Relaxed crystal structures

Zr2IrAl3 (P63/mmc), relaxed in PBEsol:
{"group": "P6_3/mmc", "cell": {"a": 5.271, "c": 8.332}, "sites": [["Zr", "4f", "1/3", "2/3", 0.0653], ["Ir", "2a", 0, 0, 0], ["Al", "6h", 0.8326, 0.6652, 0.25]]}
